Relaxed point defects in HfGeO4 (I41/amd)

Each is one defect in a periodic cell, named by the atoms that it adds and removes. Nearby atoms may have rearranged, and its site needn't be the most stable one. Unless it was free, the lattice is the bulk crystal's, which may come from another functional.

One interstitial Hf atom (Ge16Hf17O64, charge +3, atomic moments summing to 0.8 μB), loosely relaxed in r2SCAN:
97
Lattice="6.671 -6.671 6.2583 6.671 6.671 6.2583 -6.671 -6.671 6.2583" pbc="T T T"
O 1.26 -1.668 2.648
O -1.215 -1.682 2.68
Ge 0.095 -1.925 3.914
Hf 3.381 1.53 3.977
O 3.38 -0.488 4.244
O 3.238 -2.975 4.252
O -0.196 -0.339 4.735
O 0.056 -2.978 5.252
Hf 0.013 -5.093 5.525
Ge 3.298 -1.735 5.479
O -4.583 -5.119 5.766
O 4.615 -4.906 5.795
O 2.044 1.583 5.763
O 4.56 1.63 5.814
O 2.104 -5.163 5.88
O -2.069 -4.916 5.853
O 4.545 -1.766 6.707
O 2.013 -1.607 6.661
Hf 6.61 -1.641 6.915
Hf 6.722 4.899 6.879
Ge -3.362 -5.083 7.012
Ge 3.283 1.624 7.026
Ge 3.402 -4.993 7.055
Hf -0.009 -1.77 7.122
O 6.656 -6.354 7.247
O 6.781 -3.734 7.323
O -0.055 -6.317 7.383
O 0.043 -3.81 7.427
O 6.63 0.389 7.365
O 6.693 2.88 7.386
O 3.85 -6.269 8.246
O -3.762 -3.766 8.21
O 3.299 2.895 8.243
O -3.208 -6.264 8.289
O 3.182 -3.778 8.296
O 3.323 0.386 8.258
Hf -3.298 -8.377 8.592
Hf 3.305 -8.421 8.557
Ge -0.008 -5.084 8.626
Hf 3.324 -1.675 8.6
Ge 6.668 1.621 8.622
Ge 7.73 -3.728 8.812
O -1.24 -8.436 8.921
O 1.285 -8.274 8.936
O -1.275 -1.831 8.931
O 1.238 -1.655 8.908
O 5.401 -1.691 8.915
O 7.927 -1.584 8.92
Hf 5.927 -6.256 9.027
O 7.851 -5.321 9.678
O 1.251 -5.166 9.84
O -1.283 -4.966 9.831
O 5.337 -4.667 9.934
O 7.92 1.618 9.867
O 5.416 1.718 9.851
Ge 0.01 -8.392 10.141
Ge 0.001 -1.747 10.137
Ge 6.608 -1.688 10.177
Hf 10.015 1.629 10.203
Hf 3.328 1.666 10.152
Hf 3.269 -4.898 10.274
O 3.312 -9.571 10.473
O 3.471 -7.036 10.463
O 9.887 -3.007 10.459
O 3.218 -2.871 10.517
O 10.086 -0.475 10.489
O 3.432 -0.391 10.49
O -0.031 -0.483 11.327
O 0.029 -9.638 11.362
O -0.097 -7.12 11.361
O 0.073 -3.006 11.355
O 6.614 -0.442 11.399
O 6.747 -2.919 11.451
Hf 0.011 -11.74 11.729
Ge 3.346 -8.301 11.696
Ge 10.009 -1.747 11.702
Ge 3.365 -1.618 11.735
Hf -0.025 -5.06 11.75
Hf 6.612 -4.969 11.801
O 2.047 -5.023 12.092
O 4.556 -4.97 12.138
O 2.075 -8.247 12.916
O 11.281 -1.825 12.919
O 4.591 -8.381 12.953
O 4.615 -1.735 12.956
O 2.113 -1.617 12.96
O 8.78 -1.616 12.965
Ge 3.286 -4.988 13.335
Hf 6.683 -1.707 13.307
O 6.606 -6.329 13.56
O 6.726 -3.802 13.655
O 3.325 -6.258 14.543
O 3.284 -3.755 14.562
Hf 3.384 -8.254 14.825
Ge 6.663 -5.098 14.849
O 5.401 -5.078 16.064
O 7.928 -5.078 16.063

One interstitial Ge atom (Ge17Hf16O64, charge +4), loosely relaxed in r2SCAN:
97
Lattice="6.671 -6.671 6.2583 6.671 6.671 6.2583 -6.671 -6.671 6.2583" pbc="T T T"
O -1.211 -1.795 2.644
O 1.365 -1.376 2.693
O 1.432 1.406 2.966
Ge 0.002 -1.593 3.901
Hf 3.444 1.688 3.93
O 3.42 -0.422 4.213
O 3.403 -2.947 4.293
O 0.1 -2.888 5.074
O -0.026 -0.347 5.136
Hf 0.034 -4.984 5.428
Ge 3.353 -1.642 5.492
O -2.117 -4.911 5.633
O 2.043 1.635 5.654
O 4.556 -5.068 5.812
O 2.067 -5.025 5.84
O 4.589 1.702 5.799
O -4.769 -5.264 6.416
O 2.081 -1.661 6.698
O 4.6 -1.634 6.718
Ge 3.262 1.668 6.945
Hf 6.432 4.817 6.904
Ge -3.113 -4.86 7.011
Hf 0.008 -1.666 7.042
Ge 3.318 -4.998 7.069
Hf 6.667 -1.655 7.051
O -0.113 -6.247 7.343
O 6.426 -3.754 7.321
O -0.035 -3.746 7.337
O 6.795 2.898 7.346
O 6.694 0.396 7.358
O 6.51 -6.339 7.503
Ge -5.003 -6.521 7.82
O -3.176 -6.339 8.138
O 3.29 0.428 8.199
O 3.257 2.927 8.183
O 3.447 -6.247 8.299
O -3.092 -3.754 8.321
O 3.37 -3.746 8.305
Hf 3.328 -8.32 8.609
Ge 0.016 -4.998 8.572
Ge 6.446 -4.86 8.63
Hf 3.326 -1.665 8.599
Ge 6.742 1.639 8.578
Hf -3.098 -8.524 8.737
O 1.3 -8.256 8.93
O 7.908 -1.752 8.932
O 1.253 -1.661 8.943
O -1.266 -1.635 8.923
O -1.151 -8.407 8.968
O 5.395 -1.699 8.966
O 5.452 1.706 9.744
O -1.222 -5.068 9.829
O 1.268 -5.025 9.802
O 7.948 1.634 9.849
O 5.451 -4.911 10.008
Hf 3.422 1.686 9.961
Ge -0.019 -1.642 10.149
Ge 0.112 -8.356 10.199
Hf 3.3 -4.984 10.213
Ge 6.661 -1.687 10.181
Hf 9.999 1.616 10.205
O 3.266 -9.622 10.479
O 3.394 -7.082 10.511
O 9.919 -2.953 10.496
O 9.995 -0.435 10.489
O 3.359 -0.346 10.505
O 3.233 -2.888 10.568
O -0.068 -2.947 11.348
O 0.085 -9.624 11.404
O 0.009 -7.107 11.41
O 6.739 -2.951 11.42
O -0.086 -0.422 11.428
O 6.612 -0.412 11.388
Hf -0.11 -11.655 11.712
Ge 3.344 -8.358 11.717
Hf 0.006 -5.055 11.695
Ge 9.892 -1.684 11.7
Ge 3.332 -1.592 11.74
Hf 6.582 -4.985 11.938
O 2.057 -5.038 12.051
O 4.553 -4.965 12.155
O 4.609 -8.37 12.933
O 11.156 -1.735 12.93
O 1.969 -1.376 12.949
O 2.097 -8.422 12.967
O 4.544 -1.795 12.997
O 8.705 -1.585 12.969
Ge 3.263 -5.031 13.322
Hf 6.677 -1.649 13.29
O 6.714 -6.243 13.7
O 6.748 -3.744 13.717
O 3.312 -6.275 14.542
O 3.209 -3.772 14.554
Hf 3.338 -8.326 14.849
Ge 6.743 -5.004 14.954
O 5.415 -4.969 16.1
O 7.962 -5.036 16.245

One interstitial Ge atom (Ge17Hf16O64, charge +2), loosely relaxed in r2SCAN:
97
Lattice="6.671 -6.671 6.2583 6.671 6.671 6.2583 -6.671 -6.671 6.2583" pbc="T T T"
O -1.304 -2.113 2.648
O 1.229 -1.707 2.658
Ge -0.073 -1.611 3.871
Hf 3.449 1.552 4.015
O 3.268 -2.979 4.209
O 3.347 -0.477 4.262
O 0.007 -2.892 5.119
O 0.046 -0.434 5.233
Hf 0.001 -4.947 5.474
Ge 3.268 -1.755 5.459
O -4.603 -5.178 5.798
O 2.085 -5.108 5.844
O -2.09 -4.909 5.848
O 4.59 -4.944 5.776
O 2.129 1.628 5.841
O 4.645 1.604 5.846
O 4.543 -1.762 6.667
O 2.059 -1.696 6.718
Hf 6.574 -1.626 6.881
Ge -3.369 -5.096 7.03
Ge 3.376 -5 7.027
Hf -0.013 -1.675 7.004
Hf 6.682 4.905 6.973
Ge 3.375 1.616 7.069
O 6.776 -3.705 7.243
O 6.593 -6.285 7.311
O 6.754 2.843 7.311
O -0.025 -6.26 7.365
O 0.043 -3.746 7.37
O 6.716 0.363 7.408
O -3.197 -6.271 8.31
O 3.773 -6.248 8.28
O 3.221 -3.786 8.281
O 3.353 0.366 8.278
O 3.254 2.871 8.281
Hf -3.364 -8.383 8.589
Hf 3.334 -8.448 8.586
Ge 0.034 -5.009 8.584
Hf 3.284 -1.683 8.587
Ge 6.668 1.661 8.611
Ge 7.569 -3.89 8.769
O -1.273 -8.379 8.904
O 1.264 -8.262 8.919
Ge 5.816 -6.209 8.928
O -1.294 -1.774 8.921
O 1.228 -1.633 8.927
O 5.382 -1.627 8.885
O 7.84 -2.074 9.077
O 5.685 -4.498 9.633
O 1.304 -5.103 9.805
O -1.218 -4.94 9.817
O 7.927 1.647 9.835
O 5.399 1.664 9.828
O 8.021 -5.147 9.885
Ge -0.016 -8.358 10.115
Ge -0.024 -1.704 10.141
Hf 3.315 -4.941 10.183
Ge 6.478 -1.643 10.234
Hf 10.004 1.634 10.154
Hf 3.32 1.652 10.181
O 3.183 -9.611 10.527
O 3.415 -7.087 10.476
O 10.028 -3.004 10.474
O 3.303 -2.917 10.5
O 9.955 -0.479 10.452
O 3.384 -0.421 10.498
O -0.015 -9.614 11.328
O -0.061 -7.093 11.351
O 0.07 -2.972 11.357
O 6.697 -2.903 11.446
O -0.068 -0.463 11.37
O 6.637 -0.373 11.391
Hf -0.007 -11.731 11.73
Ge 3.272 -8.333 11.729
Hf 0.054 -5.028 11.736
Ge 3.328 -1.657 11.731
Ge 9.993 -1.73 11.7
Hf 6.734 -5 11.814
O 2.13 -5.044 12.039
O 4.63 -5.009 11.978
O 11.263 -1.763 12.916
O 4.598 -1.7 12.936
O 4.533 -8.427 12.966
O 2.028 -8.249 12.99
O 2.081 -1.645 12.958
O 8.769 -1.634 12.962
Ge 3.397 -5.033 13.26
Hf 6.671 -1.656 13.309
O 6.608 -6.26 13.651
O 6.724 -3.757 13.653
O 2.844 -10.467 14.467
O 3.339 -6.292 14.494
O 3.377 -3.784 14.485
Hf 3.373 -8.322 14.842
Ge 6.671 -5.016 14.886
O 5.393 -5.056 16.08
O 7.921 -5.061 16.107

One interstitial Ge atom (Ge17Hf16O64, charge +3, atomic moments summing to 0.8 μB), loosely relaxed in r2SCAN:
97
Lattice="6.671 -6.671 6.2583 6.671 6.671 6.2583 -6.671 -6.671 6.2583" pbc="T T T"
O 1.252 -1.727 2.642
O -1.274 -1.776 2.677
Ge 0.046 -1.707 3.91
Hf 3.434 1.543 4.036
O 3.273 -2.977 4.233
O 3.321 -0.481 4.257
O 0.025 -2.941 5.146
O 0.009 -0.423 5.13
Hf 0.021 -5.008 5.483
Ge 3.278 -1.747 5.469
O -4.606 -5.141 5.815
O -2.065 -4.954 5.811
O 4.607 -4.917 5.791
O 2.087 1.63 5.814
O 4.608 1.583 5.845
O 2.098 -5.124 5.853
O 4.543 -1.753 6.682
O 2.05 -1.684 6.706
Hf 6.572 -1.61 6.89
Hf 6.704 4.91 6.94
Ge -3.316 -5.156 6.991
Ge 3.38 -4.971 7.033
Hf -0.008 -1.687 7.022
Ge 3.325 1.614 7.055
O 6.587 -6.307 7.306
O 6.714 -3.717 7.329
O 6.676 2.871 7.348
O -0.035 -6.28 7.366
O 0.022 -3.762 7.377
O 6.726 0.374 7.395
O -3.695 -3.767 8.128
O 3.789 -6.278 8.229
O -3.225 -6.268 8.322
O 3.212 -3.784 8.299
O 3.321 0.374 8.276
O 3.325 2.879 8.271
Hf 3.284 -8.45 8.576
Hf -3.335 -8.387 8.597
Ge 0.014 -5.026 8.592
Ge 7.863 -3.816 8.608
Hf 3.297 -1.683 8.596
Ge 6.675 1.649 8.614
Ge 5.68 -6.224 8.829
O -1.265 -8.402 8.917
O 1.259 -8.275 8.92
O -1.26 -1.757 8.916
O 1.245 -1.645 8.919
O 5.409 -1.626 8.878
O 7.911 -2.027 9.054
O 1.271 -5.117 9.817
O -1.248 -4.95 9.821
O 7.97 -5.034 9.829
O 5.394 -4.761 9.828
O 7.931 1.641 9.845
O 5.409 1.67 9.827
Ge -0.012 -8.369 10.129
Ge 0.004 -1.705 10.141
Ge 6.521 -1.671 10.207
Hf 10.009 1.638 10.181
Hf 3.328 1.652 10.159
Hf 3.29 -4.937 10.258
O 3.243 -9.601 10.508
O 3.375 -7.072 10.474
O 10.032 -3.003 10.451
O 3.304 -2.901 10.51
O 10.015 -0.474 10.48
O 3.389 -0.409 10.498
O 0.012 -9.615 11.359
O -0.082 -7.097 11.354
O 0.062 -2.971 11.358
O 6.638 -2.936 11.411
O -0.032 -0.458 11.362
O 6.683 -0.412 11.382
Hf -0.008 -11.723 11.708
Ge 3.285 -8.325 11.722
Hf 0.016 -5.028 11.733
Ge 10.014 -1.748 11.701
Ge 3.343 -1.645 11.733
Hf 6.656 -5.005 11.765
O 2.078 -5.003 12.078
O 4.583 -5.021 12.084
O 11.273 -1.79 12.928
O 4.553 -8.373 12.954
O 2.035 -8.271 12.98
O 4.601 -1.675 12.951
O 8.768 -1.679 12.951
O 2.093 -1.635 12.957
Ge 3.332 -5.011 13.31
Hf 6.669 -1.682 13.3
O 6.623 -6.282 13.625
O 6.71 -3.767 13.637
O 3.29 -6.274 14.533
O 3.346 -3.77 14.531
Hf 3.427 -8.265 14.844
Ge 6.669 -5.033 14.861
O 5.402 -5.062 16.076
O 7.923 -5.031 16.089

One interstitial Ge atom (Ge17Hf16O64, charge +1, atomic moments summing to 0.8 μB), loosely relaxed in r2SCAN:
97
Lattice="6.671 -6.671 6.2583 6.671 6.671 6.2583 -6.671 -6.671 6.2583" pbc="T T T"
O -1.299 -2.185 2.621
O 1.242 -1.729 2.659
Ge -0.087 -1.607 3.852
Hf 3.391 1.553 3.977
O 3.286 -2.969 4.224
O 3.367 -0.473 4.263
O 0.006 -2.898 5.104
O 0.023 -0.448 5.252
Hf -0.003 -4.961 5.473
Ge 3.305 -1.747 5.471
O -4.599 -5.161 5.794
O -2.093 -4.914 5.846
O 4.59 -4.911 5.79
O 2.089 1.613 5.797
O 4.6 1.643 5.816
O 2.087 -5.12 5.852
O 4.572 -1.757 6.686
O 2.078 -1.706 6.713
Hf 6.623 -1.617 6.929
Ge -3.375 -5.069 7.032
Ge 3.38 -5.027 7.042
Hf 0.004 -1.685 7.005
Ge 3.33 1.601 7.038
Hf 6.689 4.898 6.961
O 6.551 -6.298 7.282
O 6.804 -3.711 7.296
O 6.788 2.845 7.303
O -0.039 -6.267 7.374
O 0.039 -3.757 7.362
O 6.628 0.404 7.366
O -3.206 -6.265 8.296
O 3.782 -6.297 8.257
O 3.227 -3.806 8.29
O 3.344 0.352 8.255
O 3.215 2.851 8.257
Hf 3.351 -8.464 8.567
Hf -3.364 -8.374 8.595
Ge 0.016 -5.012 8.59
Hf 3.319 -1.705 8.593
Ge 6.662 1.668 8.606
O -1.263 -8.392 8.915
O 1.278 -8.281 8.928
Ge 5.881 -6.252 8.941
Ge 7.587 -3.802 8.875
O -1.282 -1.773 8.931
O 1.249 -1.658 8.92
O 5.404 -1.688 8.916
O 7.923 -1.554 8.937
O 7.936 -5.308 9.792
O 1.285 -5.116 9.803
O -1.257 -4.927 9.806
O 5.466 -4.709 9.804
O 7.922 1.634 9.835
O 5.393 1.653 9.822
Ge -0.002 -8.367 10.127
Ge -0.005 -1.696 10.136
Hf 3.334 -4.961 10.211
Ge 6.613 -1.628 10.185
Hf 3.315 1.641 10.165
Hf 10.004 1.643 10.174
O 3.22 -9.624 10.506
O 3.475 -7.098 10.464
O 9.908 -2.987 10.459
O 3.287 -2.926 10.516
O 10.06 -0.451 10.487
O 3.385 -0.426 10.489
O 0.011 -9.612 11.356
O -0.069 -7.094 11.351
O 0.071 -2.969 11.352
O 6.74 -2.896 11.428
O -0.039 -0.451 11.358
O 6.607 -0.385 11.406
Ge 3.322 -8.346 11.706
Hf 0.02 -5.032 11.728
Ge 3.345 -1.657 11.73
Ge 9.995 -1.726 11.696
Hf -0.008 -11.714 11.755
Hf 6.677 -5.022 11.8
O 2.101 -5.071 12.043
O 4.6 -5 12.065
O 2.059 -8.238 12.926
O 11.271 -1.818 12.899
O 4.598 -1.714 12.95
O 4.554 -8.434 12.968
O 2.087 -1.628 12.95
O 8.775 -1.611 12.962
Ge 3.339 -5.011 13.29
Hf 6.673 -1.659 13.298
O 6.714 -3.757 13.641
O 6.62 -6.269 13.67
O 2.892 -10.446 14.494
O 3.356 -6.263 14.519
O 3.323 -3.763 14.51
Hf 3.369 -8.282 14.829
Ge 6.664 -5.006 14.885
O 7.918 -5.051 16.104
O 5.392 -5.011 16.088

O in place of one Hf atom (Ge16Hf15O65, charge +2, atomic moments summing to 3.4 μB), loosely relaxed in r2SCAN:
96
Lattice="6.671 -6.671 6.2583 6.671 6.671 6.2583 -6.671 -6.671 6.2583" pbc="T T T"
O -1.285 -1.668 2.716
O 1.245 -1.631 2.684
Ge -0.005 -1.661 3.916
Hf 3.325 1.668 3.907
O 3.252 -2.942 4.192
O 3.411 -0.404 4.23
O 0.058 -2.927 5.129
O 0.045 -0.416 5.157
Ge 3.263 -1.69 5.38
Hf 0.007 -5.016 5.495
O -4.596 -5.023 5.8
O -2.077 -5.006 5.805
O 2.092 -5.021 5.813
O 4.602 -4.983 5.837
O 4.613 1.645 5.839
O 2.093 1.662 5.805
O 6.005 -2.076 6.375
O 4.643 -1.917 6.595
O 2.2 -1.646 6.747
Ge -3.337 -4.999 7.028
Hf 0.053 -1.662 7.028
Ge 3.335 1.658 7.05
Ge 3.335 -5.009 7.058
Hf 6.646 5.004 7.071
O 6.914 -3.841 7.258
O 0.028 -3.734 7.34
O 6.866 0.412 7.337
O 0.001 -6.267 7.428
O 6.632 -6.273 7.386
O 6.659 2.94 7.406
O -3.364 -3.693 8.207
O 3.303 -6.267 8.29
O -3.339 -6.236 8.275
O 3.367 -3.745 8.28
O 3.372 0.386 8.264
O 3.326 2.909 8.287
Hf -3.359 -8.345 8.545
Hf 3.312 -8.354 8.615
Ge -0.008 -4.957 8.6
Ge 6.675 -4.994 8.6
Ge 6.674 1.7 8.63
Hf 3.341 -1.68 8.705
O -1.29 -8.369 8.884
O -1.202 -1.681 8.936
O 1.273 -1.67 8.936
O 1.24 -8.468 8.973
O 5.325 -1.627 9.047
O 8.115 -1.822 9.264
O 5.411 -4.973 9.813
O 7.929 -5.002 9.831
O 1.26 -4.852 9.81
O -1.301 -4.818 9.784
O 5.411 1.636 9.83
O 7.936 1.611 9.835
Ge -0.056 -8.186 10.103
Hf 3.327 -5.004 10.163
Ge 0.038 -1.666 10.174
Ge 6.59 -1.663 10.19
Hf 3.331 1.66 10.17
Hf 10.002 1.653 10.174
O 3.328 -9.607 10.547
O 3.27 -7.084 10.531
O 3.279 -2.935 10.536
O 9.998 -2.907 10.518
O 3.235 -0.404 10.524
O 10.114 -0.401 10.522
O -0.005 -6.833 11.113
O -0.46 -9.494 11.375
O 0 -2.879 11.428
O 6.644 -2.927 11.41
O -0.008 -0.412 11.399
O 6.669 -0.411 11.426
Hf -0.005 -11.761 11.722
Ge 3.391 -8.337 11.74
Hf 6.675 -4.996 11.738
Hf -0.009 -4.928 11.693
Ge 3.294 -1.663 11.743
Ge 9.994 -1.638 11.76
O 2.044 -5.02 12.105
O 4.585 -5.044 12.051
O 4.568 -1.657 12.939
O 2.072 -8.38 13.037
O 4.639 -8.318 12.964
O 2.053 -1.662 12.981
O 8.733 -1.656 12.976
O 11.246 -1.681 12.987
Ge 3.343 -5.015 13.288
Hf 6.649 -1.68 13.278
O 6.648 -3.759 13.608
O 6.7 -6.265 13.658
O 3.297 -6.303 14.492
O 3.34 -3.767 14.513
Hf 3.461 -8.334 14.896
Ge 6.668 -4.983 14.861
O 5.407 -4.982 16.093
O 7.898 -4.923 16.121

O in place of one Hf atom (Ge16Hf15O65, charge -2), loosely relaxed in r2SCAN:
96
Lattice="6.671 -6.671 6.2583 6.671 6.671 6.2583 -6.671 -6.671 6.2583" pbc="T T T"
O -1.236 -1.76 2.693
O 1.301 -1.76 2.699
Ge 0.034 -1.713 3.905
Hf 3.317 1.707 3.897
O 3.418 -0.398 4.229
O 3.452 -2.926 4.284
O 0.083 -2.981 5.109
O 0.085 -0.444 5.118
Hf -0.003 -5.056 5.494
Ge 3.482 -1.63 5.464
O -4.599 -4.975 5.799
O -2.082 -5.008 5.824
O 2.071 -4.99 5.804
O 4.569 -5.042 5.797
O 2.069 1.645 5.815
O 4.563 1.681 5.772
O 2.252 -1.69 6.713
O 4.677 -1.371 6.888
Ge -3.361 -4.988 7.035
Ge 3.334 -4.976 7.035
Hf 0.029 -1.69 7.014
O 6.122 -1.125 7.033
Ge 3.333 1.662 7.035
Hf 6.682 4.964 7.054
O 6.359 0.315 7.181
O 0.033 -3.761 7.333
O 6.61 -3.849 7.31
O -0.005 -6.273 7.409
O 6.682 2.742 7.356
O 6.69 -6.392 7.467
O -3.35 -6.267 8.245
O 3.321 -6.248 8.253
O -3.363 -3.75 8.27
O 3.412 -3.715 8.258
O 3.304 0.432 8.298
O 3.354 2.925 8.254
Hf -3.293 -8.345 8.575
Hf 3.337 -8.343 8.605
Ge -0.001 -4.984 8.594
Ge 6.659 -5.014 8.577
Ge 6.618 1.513 8.604
Hf 3.303 -1.652 8.716
O -1.245 -8.367 8.868
O 1.28 -8.404 8.908
O -1.282 -1.673 8.909
O 1.213 -1.674 8.922
O 8.046 -1.578 9.183
O 5.149 -1.614 9.401
O 5.415 -5.035 9.848
O 7.92 -5.017 9.829
O -1.292 -4.802 9.761
O 1.293 -4.84 9.761
O 7.917 1.533 9.782
O 5.39 1.581 9.842
Ge 0.007 -8.352 10.142
Hf 3.339 -5.016 10.163
Ge 6.671 -1.687 10.186
Ge -0.051 -1.625 10.163
Hf 10.03 1.633 10.163
Hf 3.286 1.679 10.173
O 3.338 -9.595 10.502
O 3.353 -7.092 10.478
O 10.028 -2.942 10.538
O 10.103 -0.391 10.54
O 3.174 -2.967 10.562
O 3.112 -0.381 10.568
O -0.033 -6.826 10.924
O -0.142 -9.717 11.155
O 6.708 -2.96 11.42
O -0.007 -2.89 11.403
O 0 -0.394 11.417
O 6.7 -0.434 11.459
Hf -0.026 -4.98 11.61
Hf 6.666 -5.016 11.723
Ge 3.305 -1.673 11.732
Ge 10.028 -1.665 11.73
Hf -0.018 -11.595 11.771
Ge 3.335 -8.332 11.752
O 2.038 -5.081 12.068
O 4.57 -5.009 12.073
O 4.716 -8.365 12.857
O 4.594 -1.665 12.917
O 2.171 -8.281 13.019
O 2.083 -1.718 12.994
O 8.769 -1.659 12.955
O 11.275 -1.701 12.977
Ge 3.298 -5.012 13.291
Hf 6.687 -1.696 13.293
O 6.705 -6.282 13.609
O 6.642 -3.776 13.629
O 3.357 -6.248 14.53
O 3.319 -3.75 14.523
Hf 3.249 -8.332 14.814
Ge 6.657 -5.034 14.856
O 5.381 -5.12 16.043
O 7.93 -5.012 16.052

O in place of one Hf atom (Ge16Hf15O65, charge -4), loosely relaxed in r2SCAN:
96
Lattice="6.671 -6.671 6.2583 6.671 6.671 6.2583 -6.671 -6.671 6.2583" pbc="T T T"
O -1.306 -1.654 2.738
O 1.243 -1.649 2.68
Ge -0.005 -1.68 3.908
Hf 3.364 1.678 3.921
O 3.193 -2.935 4.189
O 3.298 -0.411 4.236
O 0.023 -2.966 5.097
O 0.1 -0.422 5.129
Hf 0.006 -5.037 5.471
Ge 3.358 -1.683 5.459
O -4.557 -5.066 5.808
O -2.065 -4.982 5.818
O 2.07 -5.015 5.849
O 4.583 -4.975 5.78
O 2.105 1.655 5.833
O 4.61 1.72 5.816
O 5.017 -2.043 6.069
O 2.098 -1.844 6.688
O 4.405 -0.883 6.891
Ge -3.325 -5 7.047
Ge 3.363 -4.959 7.039
Hf 0.031 -1.695 7.036
Hf 6.646 5.004 7.044
Ge 3.374 1.649 7.054
O 6.739 -3.832 7.286
O 6.779 0.5 7.272
O -0.015 -6.276 7.408
O -0.015 -3.77 7.354
O 6.649 -6.338 7.46
O 6.662 3.01 7.484
O -3.315 -6.273 8.257
O 3.349 -6.238 8.252
O -3.306 -3.765 8.286
O 3.452 -3.705 8.259
O 3.224 0.463 8.341
O 3.339 2.939 8.26
Hf -3.352 -8.352 8.615
Hf 3.291 -8.328 8.613
Ge 0.017 -5.002 8.62
Ge 6.696 -4.965 8.579
Ge 6.684 1.617 8.578
Hf 3.368 -1.62 8.661
O 1.234 -8.333 8.905
O -1.256 -1.679 8.913
O -1.291 -8.37 8.971
O 1.255 -1.676 8.964
O 5.266 -1.714 9.193
O 8.144 -1.672 9.329
O 1.342 -4.829 9.736
O 5.447 -5.012 9.845
O 7.951 -4.977 9.84
O -1.27 -4.921 9.796
O 5.405 1.62 9.814
O 7.922 1.606 9.85
Ge -0.015 -8.35 10.221
Hf 3.36 -4.996 10.158
Ge -0.027 -1.674 10.179
Ge 6.662 -1.688 10.175
Hf 3.319 1.677 10.183
Hf 10.011 1.661 10.159
O 3.302 -9.591 10.508
O 3.305 -7.076 10.504
O 3.285 -2.956 10.564
O 10.132 -2.959 10.56
O 3.293 -0.403 10.559
O 10.132 -0.37 10.561
O 0.182 -9.85 11.003
O 0.132 -6.846 11.013
O 0 -2.928 11.419
O 6.657 -2.946 11.445
O -0.039 -0.416 11.415
O 6.624 -0.428 11.44
Hf 6.704 -5.006 11.737
Ge 10.014 -1.664 11.723
Hf 0.016 -11.63 11.791
Ge 3.309 -8.333 11.764
Hf 0.03 -5.056 11.787
Ge 3.329 -1.681 11.754
O 2.127 -4.958 12.03
O 4.631 -5.055 12.089
O 4.714 -8.332 12.841
O 8.735 -1.659 12.932
O 2.073 -1.655 12.977
O 4.589 -1.692 12.976
O 11.236 -1.665 12.996
O 2.184 -8.345 13.066
Ge 3.343 -5.031 13.286
Hf 6.668 -1.685 13.328
O 6.714 -6.278 13.622
O 6.699 -3.77 13.669
O 3.347 -6.256 14.535
O 3.317 -3.752 14.487
Hf 3.273 -8.344 14.826
Ge 6.693 -5.042 14.886
O 5.372 -5.076 16.023
O 7.961 -5.192 16.073

O in place of one Hf atom (Ge16Hf15O65, charge -6), loosely relaxed in r2SCAN:
96
Lattice="6.671 -6.671 6.2583 6.671 6.671 6.2583 -6.671 -6.671 6.2583" pbc="T T T"
O 1.33 -1.655 2.537
O -1.115 -1.658 2.825
Hf 3.368 1.634 3.897
Ge 0.316 -1.655 4.045
O 3.342 -2.966 4.101
O 3.452 -0.384 4.144
O -0.165 -2.964 5.193
Ge 2.601 -1.652 5.188
O -0.188 -0.354 5.2
Hf -0.019 -4.985 5.49
O 5.378 -2.296 5.701
O -4.576 -5.092 5.766
O -2.08 -4.978 5.835
O 4.579 -5.046 5.827
O 2.065 -4.916 5.836
O 4.584 1.708 5.795
O 2.07 1.553 5.866
O 4.173 -1.735 6.321
O 1.975 -1.464 6.932
Ge -3.369 -4.977 7.023
Ge 3.339 -4.975 7.046
Ge 3.369 1.635 7.047
Hf -0.077 -1.635 7.136
Hf 6.67 5.015 7.138
O 6.796 -3.81 7.319
O 6.667 0.472 7.276
O 0.017 -6.225 7.411
O 0.002 -3.725 7.419
O 6.653 -6.303 7.479
O 6.686 2.971 7.464
O -3.299 -6.259 8.204
O 3.339 -6.239 8.279
O -3.384 -3.761 8.287
O 3.38 -3.725 8.262
O 3.548 0.402 8.264
O 3.321 2.917 8.265
Hf -3.263 -8.35 8.562
Ge 6.699 -4.958 8.608
Hf 3.342 -1.656 8.586
Ge 6.676 1.606 8.582
Hf 3.316 -8.333 8.686
Ge 0.035 -4.981 8.653
O 1.273 -8.271 8.947
O -1.215 -8.398 8.958
O -1.281 -1.654 8.993
O 1.256 -1.689 9.101
O 5.283 -1.714 9.072
O 8.103 -1.632 9.323
O 1.413 1.295 9.661
O -1.282 -4.851 9.783
O 5.422 -4.929 9.829
O 1.343 -4.772 9.778
O 5.433 1.635 9.845
O 7.937 1.663 9.834
O 7.941 -5.048 9.873
Hf 10.031 1.702 10.147
Hf 3.353 -4.995 10.169
Ge 6.611 -1.666 10.173
Hf 3.358 1.659 10.162
Ge -0.043 -1.63 10.264
O 3.377 -9.602 10.528
Ge -0.222 -8.404 10.468
O 3.34 -7.072 10.543
O 3.34 -2.948 10.538
O 3.391 -0.399 10.524
O 10.084 -2.965 10.587
O 10.128 -0.367 10.588
O 0.542 -9.943 10.808
O 0.133 -6.777 10.934
O 6.653 -2.937 11.427
O 6.62 -0.393 11.426
O -0.068 -2.904 11.474
O -0.064 -0.354 11.469
Ge 3.397 -1.668 11.725
Hf -0.017 -11.552 11.826
Ge 3.279 -8.347 11.784
Hf 0.002 -5.036 11.798
Hf 6.66 -5.006 11.773
Ge 10.057 -1.665 11.755
O 2.097 -4.989 12.049
O 4.591 -4.993 12.066
O 2.106 -1.654 12.893
O 8.767 -1.644 12.944
O 4.59 -8.352 12.979
O 4.645 -1.67 12.971
O 2.112 -8.322 13.056
O 11.25 -1.671 13.066
Ge 3.332 -5.052 13.28
Hf 6.75 -1.651 13.433
O 6.528 -6.222 13.693
O 6.754 -3.744 13.673
O 3.371 -3.754 14.435
O 3.346 -6.25 14.557
Hf 3.235 -8.342 14.846
Ge 6.724 -4.974 14.929
O 5.423 -4.995 16.096
